Relaxed surfaces of Hf4ZrC4 (C2/m)

Miller indices refer to the conventional cell with roughly a = 10.9 Å, b = 3.3 Å, c = 8.1 Å, beta = 119.5°. A slab's termination, or an adsorbate's site, needn't be the most stable one. Unless it was free, the lattice is the bulk crystal's, which may come from another functional.

A (31-2) slab (16 C, 16 Hf and 4 Zr atoms), relaxed in r2SCAN:
36
Lattice="7.3502 0 0 -0.0435 7.3704 0 0 0 22.1931" pbc="T T F"
C 2.204 0.79 7.545
C 3.67 3.674 7.586
Hf 5.786 4.55 7.584
C 0.634 5.164 7.599
C 5.144 6.644 7.61
Hf 4.294 1.488 7.699
Hf 1.517 3.002 7.713
Zr 2.891 5.92 7.692
Hf 0.015 7.283 7.716
C 4.443 1.513 9.923
C 1.448 2.999 9.894
Hf 3.611 3.705 9.942
C 2.926 5.899 9.928
Hf 5.067 6.73 9.851
C 7.271 7.37 9.928
Zr 2.204 0.751 9.962
Hf 6.658 2.131 9.999
Hf 0.764 5.194 9.957
Hf 4.369 1.595 12.194
Zr 1.473 2.976 12.231
Hf 2.87 5.903 12.236
Hf 0.067 0.021 12.251
C 2.229 0.728 12.299
C 6.584 2.213 12.27
C 3.713 3.727 12.265
Hf 5.917 4.367 12.342
C 0.707 5.197 12.265
Hf 2.16 0.725 14.48
Hf 6.733 2.238 14.494
Hf 3.619 3.813 14.477
Zr 0.743 5.177 14.501
C 0.007 0.052 14.607
C 1.474 2.937 14.648
C 5.839 4.453 14.584
C 2.999 5.933 14.594
Hf 5.198 6.547 14.61

A (31-2) slab with F added as an adsorbate (16 C, 1 F, 16 Hf and 4 Zr atoms), relaxed in r2SCAN with the first 18 atoms held:
37
Lattice="7.3502 0 0 -0.0435 7.3704 0 0 0 22.1931" pbc="T T F"
C 2.204 0.79 6.295
C 3.67 3.674 6.336
Hf 5.786 4.55 6.334
C 0.634 5.164 6.349
Hf 4.294 1.488 6.449
Zr 2.891 5.92 6.442
C 5.144 6.644 6.36
Hf 1.517 3.002 6.463
Hf 0.015 7.283 6.466
C 1.448 2.999 8.644
Hf 5.067 6.73 8.601
Zr 2.204 0.751 8.712
C 4.443 1.513 8.673
Hf 6.658 2.131 8.749
Hf 3.611 3.705 8.692
Hf 0.764 5.194 8.707
C 2.926 5.899 8.678
C 7.271 7.37 8.678
Hf 4.377 1.578 10.948
Hf 0.061 0.014 11.003
C 2.224 0.726 11.046
C 6.582 2.223 11.029
Zr 1.476 2.969 10.974
C 3.717 3.72 11.019
C 0.704 5.2 11.017
Hf 2.879 5.907 10.984
Hf 5.916 4.37 11.12
Hf 2.151 0.712 13.225
Hf 3.617 3.81 13.226
C 0.025 0.054 13.312
Hf 6.746 2.235 13.257
C 5.842 4.426 13.317
Zr 0.755 5.176 13.261
C 2.979 5.905 13.308
C 1.474 2.933 13.387
Hf 5.189 6.556 13.674
F 5.058 6.919 15.549

A (31-2) slab with F added as an adsorbate (16 C, 1 F, 16 Hf and 4 Zr atoms), relaxed in r2SCAN with the first 18 atoms held:
37
Lattice="7.3502 0 0 -0.0435 7.3704 0 0 0 22.1931" pbc="T T F"
C 2.204 0.79 6.295
C 3.67 3.674 6.336
Hf 5.786 4.55 6.334
C 0.634 5.164 6.349
Hf 4.294 1.488 6.449
Zr 2.891 5.92 6.442
C 5.144 6.644 6.36
Hf 1.517 3.002 6.463
Hf 0.015 7.283 6.466
C 1.448 2.999 8.644
Hf 5.067 6.73 8.601
Zr 2.204 0.751 8.712
C 4.443 1.513 8.673
Hf 6.658 2.131 8.749
Hf 3.611 3.705 8.692
Hf 0.764 5.194 8.707
C 2.926 5.899 8.678
C 7.271 7.37 8.678
Hf 4.375 1.592 10.888
Hf 0.059 0.016 10.998
C 6.573 2.2 11.042
Zr 1.473 2.975 10.98
C 3.716 3.714 11.027
C 0.711 5.193 11.019
Hf 2.875 5.898 10.983
C 2.245 0.727 11.064
Hf 5.921 4.37 11.084
Hf 2.129 0.706 13.228
Hf 6.766 2.246 13.24
Hf 3.612 3.833 13.22
Zr 0.748 5.17 13.253
Hf 5.222 6.481 13.336
C 0.003 0.041 13.386
C 1.492 2.926 13.406
C 5.85 4.421 13.376
C 3.007 5.94 13.366
F 4.407 1.551 13.523
